Relaxed structures from a DFT study of the 30° Shockley partial in GaAs (F-43m)

They can include metastable forms and reference structures, such as a clean host or a free molecule. Learned potentials proposed many of the starting structures, and made any amorphous part.

A clean dipole's atoms and cell (144 As and 144 Ga atoms), relaxed in r2SCAN:
288
Lattice="21.4436 -19.6645 0.9696 20.3312 19.6645 -0.8532 0 0 8.0168" pbc="T T T"
As 12.495 9.408 -0.361
Ga 28.724 10.222 -0.287
As 17.197 6.133 -0.184
As 24.152 6.121 -0.153
Ga 19.518 6.941 -0.152
Ga 26.458 6.934 -0.206
As 19.49 9.394 -0.164
As 26.427 9.386 -0.21
Ga 14.831 10.216 -0.234
Ga 21.806 10.206 -0.158
As 14.856 12.676 -0.206
Ga 24.116 13.476 -0.151
Ga 17.262 3.682 -0.119
Ga 24.219 3.668 -0.099
As 21.806 12.661 -0.123
Ga 17.188 13.488 -0.132
As 24.138 15.931 -0.076
Ga 22.026 0.398 0.045
As 17.253 15.943 -0.047
Ga 19.583 16.777 -0.02
As 12.97 -0.457 0.141
Ga 15.215 0.414 0.052
Ga 26.861 -2.859 0.236
Ga 12.988 -2.918 0.287
As 31.644 -3.586 0.394
Ga 10.731 -6.307 0.47
Ga 31.624 -6.067 0.494
As 10.758 -3.897 0.476
As 8.393 -7.008 0.596
Ga 6.101 -2.901 0.72
Ga 34.001 -2.807 0.86
As 6.141 -0.427 0.859
Ga 3.903 0.443 0.966
As 41.226 -0.424 1.099
Ga 38.936 0.411 1.16
As 4.22 2.885 1.204
As 34.163 -0.366 1.278
Ga 6.582 3.688 1.267
As 6.637 6.145 1.369
Ga 34.489 3.746 1.505
As 34.527 6.188 1.535
Ga 8.982 6.931 1.556
Ga 11.329 10.255 1.617
As 11.428 2.809 1.682
As 32.19 2.994 1.674
As 13.69 6.131 1.721
Ga 29.909 6.994 1.671
As 29.892 9.434 1.694
As 9.584 -0.622 1.764
Ga 13.744 3.675 1.797
Ga 27.68 3.676 1.849
As 27.623 6.133 1.79
Ga 16.019 6.946 1.805
As 16.002 9.402 1.784
As 22.962 9.388 1.842
Ga 18.328 10.213 1.838
Ga 25.272 10.2 1.804
As 25.264 12.652 1.835
As 18.434 2.856 1.91
As 25.383 2.854 1.909
Ga 20.746 3.67 1.919
As 20.681 6.122 1.861
Ga 22.993 6.935 1.852
As 18.341 12.669 1.874
Ga 20.661 13.487 1.893
As 23.219 -0.421 2.047
As 30.043 -0.409 1.954
Ga 25.52 0.401 2.008
As 20.711 15.942 1.977
Ga 23.026 16.774 1.958
As 16.278 -0.416 2.113
Ga 11.767 0.396 2.075
Ga 18.576 0.408 2.069
As 18.731 -16.789 2.208
Ga 21.042 -15.958 2.175
As 21.044 -3.686 2.19
Ga 16.41 -2.869 2.216
Ga 23.356 -2.872 2.191
As 21.107 -13.503 2.251
Ga 16.498 -12.67 2.311
Ga 23.426 -12.684 2.261
As 16.502 -10.22 2.335
As 23.45 -10.228 2.289
Ga 18.811 -9.406 2.29
Ga 25.775 -9.414 2.332
As 18.79 -6.954 2.273
As 25.768 -6.958 2.306
Ga 21.101 -6.139 2.257
As 14.117 -3.705 2.307
As 28.052 -3.679 2.284
Ga 30.374 -2.822 2.32
Ga 14.156 -6.159 2.352
Ga 28.093 -6.135 2.377
Ga 9.557 -3.011 2.408
Ga 32.17 0.653 2.376
As 30.45 -10.258 2.483
Ga 11.877 -9.442 2.466
As 11.862 -6.999 2.495
As 32.794 -6.934 2.535
Ga 7.235 -6.202 2.615
As 7.252 -3.757 2.669
Ga 7.495 0.414 2.746
Ga 35.136 -6.15 2.756
As 35.191 -3.692 2.842
Ga 37.547 -2.89 2.937
As 2.834 -0.425 2.975
Ga 0.55 0.42 3.036
As 37.791 -0.437 3.146
Ga 35.508 0.366 3.243
As 7.797 2.828 3.259
As 35.617 2.855 3.46
Ga 10.171 3.587 3.608
As 10.165 6.072 3.594
Ga 33.379 6.988 3.56
As 12.495 9.406 3.649
Ga 31.084 3.845 3.689
As 31.051 6.26 3.679
Ga 12.494 6.932 3.699
Ga 28.737 10.222 3.718
As 14.928 2.854 3.845
As 28.842 2.86 3.841
As 17.191 6.125 3.826
Ga 26.466 6.946 3.799
As 19.491 9.393 3.844
As 26.433 9.398 3.797
Ga 14.828 10.221 3.776
As 14.848 12.683 3.806
As 21.918 2.852 3.933
Ga 17.254 3.671 3.894
Ga 24.221 3.669 3.908
As 24.16 6.123 3.854
Ga 19.513 6.938 3.858
Ga 21.809 10.209 3.85
As 21.818 12.666 3.884
Ga 17.18 13.488 3.881
Ga 24.131 13.486 3.857
As 24.182 15.945 3.93
Ga 22.062 0.402 4.042
Ga 28.914 0.379 3.979
As 17.235 15.944 3.974
Ga 19.563 16.775 3.995
As 19.767 -0.418 4.063
As 26.628 -0.423 4.056
Ga 15.058 0.41 4.087
As 22.185 -16.783 4.173
Ga 17.578 -15.964 4.23
Ga 24.513 -15.952 4.184
As 17.578 -3.691 4.217
As 24.531 -3.693 4.219
Ga 19.88 -2.87 4.185
As 12.733 -0.436 4.198
As 17.64 -13.505 4.298
As 24.584 -13.498 4.268
Ga 19.949 -12.684 4.264
Ga 26.916 -12.684 4.332
As 19.965 -10.227 4.292
Ga 22.282 -9.411 4.289
As 15.328 -6.964 4.34
As 22.266 -6.957 4.27
Ga 17.632 -6.143 4.279
Ga 24.586 -6.146 4.294
Ga 12.941 -2.885 4.299
Ga 26.849 -2.867 4.253
As 13.05 -10.241 4.437
As 26.951 -10.223 4.351
Ga 15.35 -9.413 4.351
As 29.299 -6.933 4.408
As 31.66 -3.583 4.399
Ga 29.285 -9.406 4.46
Ga 10.672 -6.143 4.487
Ga 31.63 -6.066 4.5
As 10.638 -3.663 4.5
As 8.385 -6.994 4.604
Ga 6.17 -2.902 4.722
As 6.417 -0.438 4.817
Ga 34.041 -2.845 4.853
Ga 4.091 0.416 4.938
Ga 32.256 0.649 4.86
As 41.154 -0.425 5.129
Ga 38.866 0.414 5.202
As 4.249 2.873 5.202
As 34.38 -0.432 5.274
Ga 6.597 3.677 5.26
As 6.648 6.139 5.365
Ga 34.511 3.751 5.484
As 34.535 6.192 5.544
As 32.229 2.974 5.638
Ga 8.987 6.931 5.558
Ga 11.329 10.257 5.625
As 11.386 2.786 5.714
As 13.678 6.114 5.734
Ga 29.903 7.003 5.709
As 29.89 9.441 5.714
Ga 13.724 3.65 5.815
Ga 27.671 3.681 5.827
As 27.617 6.137 5.798
Ga 16.01 6.936 5.813
As 15.998 9.395 5.79
As 22.961 9.386 5.85
Ga 18.326 10.207 5.845
Ga 25.27 10.195 5.813
As 25.258 12.646 5.849
As 30.244 -0.352 5.948
As 18.439 2.856 5.915
As 25.376 2.854 5.919
Ga 20.75 3.67 5.926
As 20.683 6.122 5.868
Ga 22.995 6.933 5.857
As 18.344 12.664 5.878
Ga 20.664 13.486 5.896
Ga 18.595 0.407 6.04
Ga 25.483 0.4 6.047
As 20.718 15.942 5.974
Ga 23.034 16.78 5.951
As 16.303 -0.422 6.06
As 23.193 -0.424 6.075
As 18.716 -16.787 6.221
Ga 21.032 -15.956 6.187
As 21.04 -3.688 6.205
Ga 16.411 -2.874 6.209
Ga 23.351 -2.874 6.204
As 21.102 -13.5 6.261
Ga 16.504 -12.667 6.318
Ga 23.421 -12.677 6.271
As 16.504 -10.218 6.347
As 23.451 -10.221 6.297
Ga 18.812 -9.405 6.302
Ga 25.777 -9.407 6.343
As 18.788 -6.953 6.288
As 25.776 -6.948 6.314
Ga 14.162 -6.163 6.346
Ga 21.099 -6.14 6.269
As 14.12 -3.71 6.284
As 28.076 -3.66 6.288
Ga 30.402 -2.785 6.318
Ga 11.626 0.384 6.272
Ga 11.877 -9.445 6.441
As 11.865 -7.004 6.436
Ga 28.105 -6.121 6.384
As 30.452 -10.258 6.49
As 32.791 -6.932 6.546
Ga 7.229 -6.215 6.633
Ga 9.524 -3.009 6.625
As 7.226 -3.774 6.715
Ga 35.131 -6.147 6.777
As 35.176 -3.688 6.878
As 2.872 -0.417 6.914
Ga 7.351 0.435 6.947
Ga 37.527 -2.878 6.958
Ga 0.582 0.421 6.992
As 37.707 -0.419 7.202
As 9.517 -0.615 7.255
Ga 35.412 0.443 7.334
As 7.759 2.854 7.288
As 35.601 2.901 7.48
Ga 10.149 3.605 7.631
As 10.155 6.084 7.605
Ga 33.372 6.993 7.567
Ga 31.086 3.727 7.675
As 31.07 6.179 7.677
Ga 12.489 6.935 7.708
As 28.814 2.883 7.839
Ga 29 0.439 7.912
As 21.914 2.85 7.944
As 14.949 2.852 7.851
As 26.7 -0.411 8.033
As 19.724 -0.417 8.081
As 22.193 -16.784 8.172
Ga 17.579 -15.959 8.247
Ga 24.522 -15.955 8.182
As 17.561 -3.686 8.228
As 24.542 -3.685 8.225
Ga 19.866 -2.868 8.194
As 17.639 -13.502 8.31
As 24.588 -13.5 8.268
Ga 19.949 -12.682 8.275
Ga 26.922 -12.695 8.333
As 19.969 -10.226 8.301
Ga 22.285 -9.409 8.299
As 22.272 -6.954 8.279
Ga 17.619 -6.14 8.29
Ga 24.593 -6.14 8.302
As 13.029 -10.222 8.446
As 26.952 -10.23 8.357
Ga 15.338 -9.412 8.36
As 15.313 -6.96 8.352
As 29.295 -6.936 8.418
Ga 29.284 -9.41 8.467

A clean dipole's atoms and cell (144 As and 144 Ga atoms), relaxed in r2SCAN:
288
Lattice="21.5409 -19.667 1.1352 20.2304 19.667 -1.024 0 0 8.0168" pbc="T T T"
Ga 13.326 10.203 -0.358
As 15.686 6.108 -0.293
Ga 24.967 6.952 -0.259
As 17.989 9.385 -0.262
As 24.933 9.407 -0.272
Ga 27.23 10.25 -0.334
As 13.352 12.666 -0.337
As 27.222 12.692 -0.305
As 22.66 6.132 -0.216
Ga 18.01 6.93 -0.238
Ga 20.307 10.211 -0.242
As 20.316 12.667 -0.217
Ga 15.683 13.477 -0.25
Ga 22.628 13.498 -0.228
As 22.669 15.954 -0.164
Ga 18.069 16.769 -0.141
As 18.303 -0.428 0.119
Ga 13.791 0.389 0.08
Ga 20.595 0.404 0.061
Ga 18.468 -2.878 0.25
Ga 25.437 -2.843 0.246
As 16.176 -3.716 0.337
Ga 16.228 -6.17 0.395
As 30.226 -3.578 0.403
Ga 11.61 -3.011 0.431
As 13.933 -7.009 0.53
Ga 30.214 -6.059 0.509
Ga 9.303 -6.197 0.639
As 9.305 -3.752 0.688
Ga 9.512 0.42 0.743
Ga 4.747 -2.874 0.828
Ga 32.584 -2.812 0.879
As 37.281 -3.734 0.958
As 4.857 -0.409 0.963
Ga 2.57 0.432 1.011
As 39.773 -0.433 1.118
Ga 37.485 0.401 1.17
As 9.796 2.837 1.23
Ga 5.066 3.727 1.168
As 32.733 -0.371 1.286
As 37.586 2.866 1.33
Ga 7.46 6.994 1.318
Ga 33.017 3.739 1.483
As 33.04 6.18 1.51
As 30.718 2.99 1.644
Ga 12.172 3.581 1.59
As 12.156 6.065 1.571
Ga 28.419 7.007 1.628
As 28.394 9.448 1.647
As 26.133 6.146 1.738
Ga 14.49 6.901 1.691
As 14.489 9.368 1.664
Ga 16.817 10.194 1.735
Ga 23.78 10.225 1.738
Ga 26.09 13.515 1.72
As 16.932 2.837 1.829
Ga 26.205 3.689 1.81
As 19.181 6.116 1.78
Ga 21.496 6.942 1.784
As 21.468 9.398 1.762
As 16.836 12.655 1.76
As 23.784 12.682 1.763
Ga 19.157 13.482 1.791
As 28.601 -0.403 1.942
As 23.908 2.865 1.867
Ga 19.253 3.663 1.858
As 19.207 15.939 1.858
Ga 21.523 16.782 1.853
Ga 24.087 0.416 1.998
As 21.798 -0.419 2.051
Ga 17.082 0.397 2.09
Ga 21.946 -2.867 2.225
As 14.76 -0.446 2.206
As 24.277 -16.772 2.28
Ga 19.661 -15.966 2.309
Ga 22.029 -12.678 2.349
As 24.355 -6.94 2.347
Ga 19.705 -6.15 2.334
As 19.644 -3.698 2.254
As 26.628 -3.66 2.294
Ga 14.996 -2.893 2.326
Ga 28.951 -2.812 2.325
As 19.717 -13.51 2.367
As 26.669 -13.485 2.376
Ga 15.119 -12.709 2.449
As 22.049 -10.223 2.367
Ga 17.423 -9.43 2.405
Ga 24.366 -9.395 2.378
As 17.402 -6.979 2.386
Ga 26.678 -6.113 2.391
Ga 30.73 0.654 2.362
As 15.125 -10.267 2.477
As 29.033 -10.209 2.466
Ga 12.742 -6.147 2.519
As 12.694 -3.668 2.524
Ga 10.481 -9.437 2.594
Ga 31.366 -9.403 2.599
As 10.454 -6.989 2.629
As 31.386 -6.928 2.553
Ga 8.222 -2.897 2.74
Ga 33.73 -6.155 2.788
As 5.901 -3.697 2.804
As 8.438 -0.431 2.817
As 33.777 -3.698 2.866
Ga 6.109 0.429 2.926
Ga 36.133 -2.901 2.97
As 1.405 -0.418 2.988
Ga 40.887 0.414 3.15
As 36.356 -0.447 3.165
As 6.247 2.888 3.16
Ga 8.595 3.687 3.229
Ga 34.07 0.356 3.253
As 8.636 6.148 3.325
As 34.146 2.847 3.437
Ga 36.438 3.683 3.356
Ga 10.977 6.929 3.533
Ga 31.886 6.997 3.529
As 10.994 9.405 3.498
As 29.56 6.267 3.638
As 13.389 2.772 3.698
Ga 29.61 3.852 3.654
As 15.674 6.088 3.721
Ga 24.971 6.955 3.746
As 17.985 9.378 3.745
As 24.932 9.406 3.735
Ga 13.325 10.211 3.651
Ga 27.234 10.229 3.673
As 13.346 12.675 3.674
As 27.219 12.675 3.708
As 27.368 2.87 3.805
Ga 15.728 3.628 3.8
As 22.665 6.13 3.79
Ga 18.001 6.92 3.771
Ga 20.304 10.208 3.766
As 20.316 12.665 3.788
Ga 15.679 13.481 3.764
Ga 22.63 13.497 3.777
As 22.674 15.955 3.836
As 20.436 2.851 3.878
Ga 22.738 3.677 3.86
Ga 18.062 16.771 3.875
Ga 20.62 0.404 4.027
Ga 27.47 0.39 3.966
As 18.333 -0.433 4.063
As 25.186 -0.41 4.051
Ga 18.471 -2.882 4.242
As 20.804 -16.788 4.303
Ga 23.122 -15.946 4.29
As 20.864 -6.96 4.347
Ga 23.178 -6.135 4.34
As 16.179 -3.718 4.314
As 23.115 -3.683 4.253
Ga 25.428 -2.85 4.265
Ga 13.65 0.374 4.278
As 16.259 -13.527 4.44
As 23.187 -13.49 4.35
Ga 18.563 -12.699 4.383
Ga 25.509 -12.657 4.375
As 18.575 -10.242 4.405
As 25.542 -10.198 4.391
Ga 20.885 -9.414 4.373
As 27.883 -6.904 4.418
Ga 16.234 -6.171 4.388
As 30.241 -3.577 4.408
Ga 13.957 -9.452 4.476
Ga 27.871 -9.371 4.453
As 13.938 -7.01 4.47
Ga 30.219 -6.059 4.516
As 11.643 -10.23 4.582
Ga 11.578 -3.013 4.648
Ga 9.297 -6.212 4.661
As 9.28 -3.771 4.734
Ga 4.752 -2.865 4.823
Ga 30.813 0.654 4.846
Ga 32.62 -2.849 4.872
As 4.888 -0.399 4.905
Ga 9.377 0.436 4.944
As 37.272 -3.729 4.979
Ga 2.592 0.432 4.972
As 39.744 -0.431 5.151
Ga 37.444 0.396 5.215
Ga 5.073 3.723 5.167
As 11.543 -0.617 5.268
As 32.932 -0.433 5.28
As 9.761 2.86 5.258
As 37.579 2.861 5.344
Ga 7.465 6.985 5.32
Ga 33.039 3.749 5.457
As 33.048 6.19 5.509
As 30.755 2.983 5.606
Ga 12.151 3.598 5.612
As 12.147 6.076 5.582
As 26.124 6.146 5.748
Ga 14.487 6.904 5.698
Ga 28.411 7.007 5.67
As 14.489 9.37 5.67
As 28.387 9.444 5.672
Ga 16.818 10.193 5.742
Ga 23.778 10.221 5.748
Ga 26.075 13.503 5.725
As 16.954 2.835 5.836
Ga 26.193 3.69 5.789
As 19.187 6.122 5.787
Ga 21.501 6.944 5.789
As 21.468 9.397 5.77
As 16.842 12.652 5.766
As 23.773 12.676 5.773
Ga 19.163 13.483 5.798
As 28.803 -0.342 5.936
As 23.897 2.863 5.876
Ga 19.262 3.672 5.863
As 19.219 15.941 5.863
Ga 21.539 16.786 5.858
Ga 24.029 0.412 6.035
As 21.74 -0.419 6.076
Ga 17.243 0.4 6.072
Ga 21.931 -2.866 6.235
As 14.998 -0.467 6.167
As 24.283 -16.773 6.28
Ga 19.657 -15.968 6.322
Ga 19.694 -6.145 6.344
As 19.626 -3.692 6.265
As 26.654 -3.639 6.299
Ga 15.043 -2.927 6.332
Ga 28.981 -2.773 6.324
As 19.717 -13.512 6.378
As 26.672 -13.488 6.376
Ga 22.029 -12.678 6.36
As 22.053 -10.222 6.376
Ga 17.416 -9.421 6.414
Ga 24.371 -9.39 6.388
As 17.388 -6.969 6.397
As 24.367 -6.933 6.355
Ga 26.691 -6.097 6.398
Ga 15.118 -12.68 6.455
As 15.109 -10.23 6.485
As 29.034 -10.216 6.472
Ga 12.801 -6.311 6.52
As 12.813 -3.9 6.519
Ga 10.474 -9.451 6.608
Ga 31.365 -9.407 6.607
As 10.465 -7.013 6.639
As 31.382 -6.93 6.563
Ga 33.724 -6.154 6.807
As 5.858 -3.713 6.812
Ga 8.153 -2.894 6.754
As 33.76 -3.695 6.899
As 8.165 -0.419 6.873
Ga 36.111 -2.889 6.988
As 1.46 -0.413 6.985
Ga 5.925 0.455 6.968
Ga 40.932 0.41 7.146
As 36.268 -0.428 7.211
As 6.219 2.9 7.177
Ga 33.97 0.437 7.333
Ga 8.581 3.697 7.25
As 8.626 6.154 7.345
Ga 36.438 3.69 7.365
As 34.127 2.897 7.455
Ga 10.972 6.927 7.548
Ga 31.887 6.977 7.538
As 10.992 9.403 7.509
Ga 29.612 3.73 7.644
As 29.581 6.182 7.639
As 13.432 2.799 7.684
As 11.607 -0.625 7.793
As 27.34 2.891 7.803
Ga 15.749 3.655 7.799
Ga 27.556 0.449 7.896
As 20.433 2.851 7.891
Ga 22.738 3.679 7.872
As 25.257 -0.399 8.02
As 20.813 -16.79 8.31
Ga 23.129 -15.949 8.296
As 20.869 -6.957 8.349
Ga 23.183 -6.13 8.344
As 23.123 -3.676 8.254
As 16.256 -13.522 8.441
As 23.191 -13.493 8.358
Ga 18.562 -12.696 8.391
Ga 25.514 -12.664 8.381
As 18.576 -10.24 8.408
As 25.543 -10.204 8.399
Ga 20.886 -9.412 8.378
As 27.88 -6.906 8.427
Ga 13.954 -9.454 8.522
Ga 27.87 -9.374 8.459
As 11.641 -10.245 8.594

A clean dipole's atoms and cell (142 As and 142 Ga atoms), relaxed in r2SCAN:
284
Lattice="21.2763 -19.5482 1.0476 20.2375 19.5482 -1.1654 0 0 8.0168" pbc="T T T"
Ga 27.161 10.138 -0.492
Ga 13.285 10.176 -0.47
As 13.312 12.642 -0.465
As 27.153 12.581 -0.459
Ga 17.936 6.888 -0.353
Ga 24.882 6.904 -0.388
As 17.92 9.335 -0.388
As 24.85 9.344 -0.413
Ga 20.239 10.148 -0.375
As 20.253 12.595 -0.363
Ga 15.641 13.43 -0.387
Ga 22.567 13.406 -0.379
Ga 22.647 3.646 -0.254
As 22.576 6.088 -0.338
As 22.617 15.85 -0.324
Ga 18.032 16.688 -0.295
Ga 20.494 0.403 -0.076
Ga 27.502 0.424 -0.068
As 25.168 -0.403 -0.04
Ga 18.289 -2.863 0.135
Ga 25.29 -2.84 0.14
As 15.98 -3.648 0.227
Ga 16.036 -6.092 0.31
As 30.005 -3.554 0.274
Ga 29.975 -6.023 0.362
As 11.492 -10.161 0.543
As 13.707 -6.785 0.481
Ga 9.212 -6.135 0.626
Ga 32.325 -2.684 0.623
Ga 11.324 -2.381 0.608
As 9.22 -3.711 0.693
As 36.979 -3.669 0.719
Ga 4.695 -2.895 0.806
Ga 9.858 -0.108 0.822
As 4.934 -0.448 0.905
As 39.458 -0.402 0.869
As 32.357 -0.221 0.937
Ga 37.146 0.435 0.915
Ga 2.629 0.396 0.962
As 37.359 2.887 1.103
Ga 5.134 3.635 1.134
As 9.858 2.497 1.208
Ga 32.797 3.682 1.264
As 32.861 6.136 1.318
Ga 7.52 6.821 1.281
As 30.595 2.635 1.461
Ga 12.052 3.567 1.501
As 12.113 6.032 1.485
Ga 28.337 6.869 1.487
As 14.441 9.337 1.55
As 28.306 9.324 1.497
As 26.026 6.098 1.612
Ga 14.427 6.877 1.584
As 21.391 9.337 1.629
Ga 23.701 10.147 1.598
Ga 16.763 10.151 1.609
As 16.79 12.602 1.62
As 23.701 12.586 1.615
Ga 19.11 13.414 1.646
Ga 26.009 13.381 1.561
As 16.855 2.837 1.719
Ga 19.178 3.651 1.748
Ga 26.096 3.657 1.694
As 19.104 6.088 1.664
Ga 21.421 6.896 1.662
As 19.172 15.862 1.7
Ga 21.493 16.676 1.694
As 23.799 2.837 1.762
As 14.694 -0.46 1.947
Ga 17.03 0.415 1.913
Ga 23.986 0.402 1.94
As 21.665 -0.412 1.95
As 28.752 -0.244 1.963
As 19.464 -3.655 2.147
Ga 21.782 -2.853 2.114
As 24.065 -16.699 2.169
Ga 19.438 -15.859 2.215
Ga 21.823 -12.609 2.25
As 24.177 -6.895 2.23
Ga 19.515 -6.102 2.235
As 26.497 -3.613 2.172
Ga 14.771 -2.911 2.233
Ga 28.827 -2.696 2.223
As 26.449 -13.462 2.256
As 19.504 -13.41 2.282
As 21.85 -10.156 2.267
As 28.808 -10.243 2.334
Ga 24.172 -9.351 2.265
Ga 17.221 -9.336 2.329
As 17.201 -6.89 2.307
Ga 26.507 -6.078 2.262
Ga 14.905 -12.556 2.389
As 14.903 -10.093 2.431
Ga 31.101 -9.36 2.44
As 31.123 -6.889 2.396
Ga 12.547 -5.927 2.512
Ga 10.352 -9.371 2.566
As 10.333 -6.934 2.61
Ga 33.434 -6.052 2.575
As 33.479 -3.584 2.632
As 12.428 -3.422 2.561
Ga 8.085 -2.932 2.721
Ga 35.829 -2.834 2.726
As 5.791 -3.733 2.791
As 8.431 -0.518 2.82
As 35.958 -0.383 2.901
Ga 6.133 0.357 2.918
Ga 40.646 0.415 2.886
As 1.439 -0.417 2.957
Ga 33.625 0.446 2.97
As 6.293 2.801 3.133
Ga 36.225 3.72 3.129
As 33.943 2.884 3.237
Ga 8.693 3.426 3.214
As 8.671 5.937 3.294
Ga 31.739 6.945 3.344
As 10.976 9.335 3.421
Ga 29.549 3.573 3.491
As 29.481 6.05 3.473
Ga 10.941 6.865 3.457
Ga 27.161 10.138 3.517
Ga 13.285 10.176 3.539
As 13.312 12.642 3.543
As 27.153 12.582 3.549
As 13.305 2.816 3.575
As 15.608 6.073 3.61
Ga 24.882 6.904 3.62
As 17.92 9.335 3.621
As 24.85 9.344 3.595
Ga 20.239 10.148 3.633
As 20.253 12.595 3.646
Ga 15.641 13.43 3.622
Ga 22.567 13.406 3.63
As 27.228 2.853 3.701
Ga 15.669 3.627 3.692
As 22.576 6.088 3.67
Ga 17.936 6.888 3.656
As 22.617 15.85 3.684
Ga 18.032 16.688 3.713
As 20.337 2.837 3.771
Ga 22.647 3.646 3.755
As 18.176 -0.421 3.942
Ga 20.494 0.403 3.933
Ga 27.502 0.424 3.94
Ga 13.689 0.466 3.932
As 25.168 -0.403 3.968
As 22.962 -3.651 4.135
Ga 18.289 -2.863 4.143
Ga 25.29 -2.84 4.149
As 20.583 -16.68 4.205
Ga 22.912 -15.877 4.183
As 22.973 -13.427 4.247
As 20.683 -6.9 4.242
Ga 23.002 -6.099 4.224
As 15.98 -3.648 4.235
Ga 18.36 -12.591 4.299
Ga 25.299 -12.63 4.26
As 25.327 -10.173 4.275
As 18.377 -10.144 4.323
Ga 27.658 -9.383 4.324
Ga 20.691 -9.349 4.273
As 27.669 -6.91 4.287
Ga 16.036 -6.092 4.318
As 30.005 -3.554 4.282
As 16.048 -13.376 4.372
Ga 29.975 -6.023 4.37
Ga 13.754 -9.259 4.456
As 13.707 -6.785 4.489
As 11.492 -10.161 4.551
Ga 9.212 -6.135 4.634
Ga 32.325 -2.684 4.632
Ga 11.324 -2.381 4.616
As 9.22 -3.711 4.702
As 36.979 -3.669 4.727
Ga 4.695 -2.895 4.815
Ga 9.858 -0.108 4.83
As 4.934 -0.448 4.913
As 39.458 -0.402 4.878
As 32.357 -0.221 4.946
Ga 37.146 0.435 4.923
Ga 2.629 0.396 4.971
As 37.359 2.887 5.112
Ga 5.134 3.635 5.142
As 9.858 2.497 5.216
Ga 32.797 3.682 5.273
As 32.861 6.136 5.326
Ga 7.52 6.82 5.29
As 30.595 2.635 5.469
Ga 12.052 3.567 5.51
As 12.113 6.032 5.493
Ga 28.337 6.869 5.496
As 28.306 9.324 5.505
As 26.026 6.098 5.62
Ga 14.427 6.877 5.592
As 14.441 9.337 5.558
As 21.391 9.337 5.638
Ga 23.701 10.147 5.606
Ga 16.763 10.151 5.618
As 16.79 12.602 5.628
As 23.701 12.586 5.624
Ga 26.009 13.381 5.57
As 16.855 2.837 5.727
Ga 26.096 3.657 5.703
As 19.104 6.088 5.672
Ga 21.421 6.896 5.67
Ga 19.11 13.414 5.654
As 19.172 15.862 5.709
Ga 21.493 16.676 5.702
As 23.799 2.837 5.771
Ga 19.178 3.651 5.756
Ga 17.03 0.415 5.922
Ga 23.986 0.402 5.949
As 14.694 -0.46 5.956
As 21.665 -0.412 5.959
As 28.753 -0.244 5.971
Ga 21.782 -2.853 6.122
As 24.065 -16.699 6.177
Ga 19.438 -15.859 6.224
As 24.177 -6.895 6.238
Ga 19.515 -6.102 6.244
As 19.464 -3.655 6.156
As 26.497 -3.613 6.181
Ga 14.771 -2.91 6.242
Ga 28.827 -2.696 6.231
As 26.449 -13.462 6.264
As 19.504 -13.41 6.29
Ga 21.823 -12.609 6.258
As 21.85 -10.156 6.275
As 28.808 -10.243 6.343
Ga 24.172 -9.351 6.273
Ga 17.221 -9.336 6.337
As 17.201 -6.89 6.316
Ga 26.507 -6.078 6.271
Ga 14.905 -12.556 6.397
As 14.903 -10.093 6.44
Ga 31.101 -9.36 6.449
As 31.123 -6.889 6.405
Ga 12.547 -5.927 6.52
Ga 10.352 -9.371 6.574
As 10.333 -6.934 6.619
Ga 33.434 -6.052 6.584
As 33.479 -3.584 6.64
As 12.428 -3.422 6.569
Ga 8.084 -2.932 6.73
Ga 35.829 -2.834 6.735
As 5.791 -3.733 6.8
As 8.432 -0.518 6.828
As 35.958 -0.383 6.91
Ga 6.133 0.357 6.927
Ga 40.646 0.415 6.894
As 1.439 -0.417 6.965
Ga 33.625 0.447 6.978
As 6.293 2.801 7.142
Ga 36.225 3.72 7.137
As 33.943 2.884 7.246
Ga 8.694 3.426 7.222
As 8.671 5.937 7.303
Ga 31.739 6.945 7.353
As 10.976 9.335 7.429
Ga 29.549 3.573 7.499
As 29.481 6.05 7.482
Ga 10.941 6.865 7.466
As 13.305 2.816 7.584
As 15.608 6.073 7.618
As 27.228 2.853 7.709
Ga 15.669 3.627 7.701
As 20.337 2.837 7.779
Ga 13.688 0.466 7.94
As 18.176 -0.421 7.95
As 22.962 -3.651 8.143
As 20.583 -16.68 8.213
Ga 22.912 -15.877 8.191
Ga 23.002 -6.099 8.232
As 22.973 -13.427 8.256
Ga 18.36 -12.591 8.307
Ga 25.299 -12.63 8.268
As 25.327 -10.173 8.283
As 18.377 -10.144 8.331
Ga 27.658 -9.383 8.333
Ga 20.691 -9.349 8.282
As 20.683 -6.9 8.25
As 27.669 -6.91 8.295
As 16.048 -13.376 8.38
Ga 13.754 -9.259 8.464

The stacking fault alone (6 As and 6 Ga atoms), relaxed in r2SCAN:
12
Lattice="3.4714 0 2.0042 -1.1571 19.6727 -2.0042 0 0 4.0084" pbc="T T T"
Ga 1.735 6.972 1.002
As 1.736 9.427 1.002
Ga -0.579 13.517 1.002
As -0.579 15.97 1.002
Ga 1.735 16.794 1.002
As 1.735 19.261 1.002
Ga 0.578 0.415 3.006
As 0.578 2.881 3.006
Ga 2.893 3.701 3.006
As 2.893 6.154 3.006
Ga 0.578 10.245 3.006
As 0.578 12.699 3.006
